Relaxed structures: AgIn2 with Al on 2 of 16 In sites

The cell and atoms relaxed within their starting symmetry. The learned potential PET-MAD chose the sites of any additives.

The crystal (Ag8Al2In14), relaxed in r2SCAN:
{"group": "C2/m", "cell": {"a": 14.802, "b": 9.648, "c": 9.676, "beta": 130.81}, "sites": [["Ag", "4g", 0, 0.2351, 0], ["Ag", "4h", 0, 0.2367, 0.5], ["Ag", "8j", 0.2492, 0.2468, 0.256], ["Al", "4i", 0.1219, 0, 0.1903], ["In", "4i", 0.1253, 0.5, 0.032], ["In", "4i", 0.1265, 0.5, 0.7138], ["In", "4i", 0.1291, 0, 0.4979], ["In", "8j", 0.1184, 0.3435, 0.3681], ["In", "8j", 0.1297, 0.154, 0.8781]]}
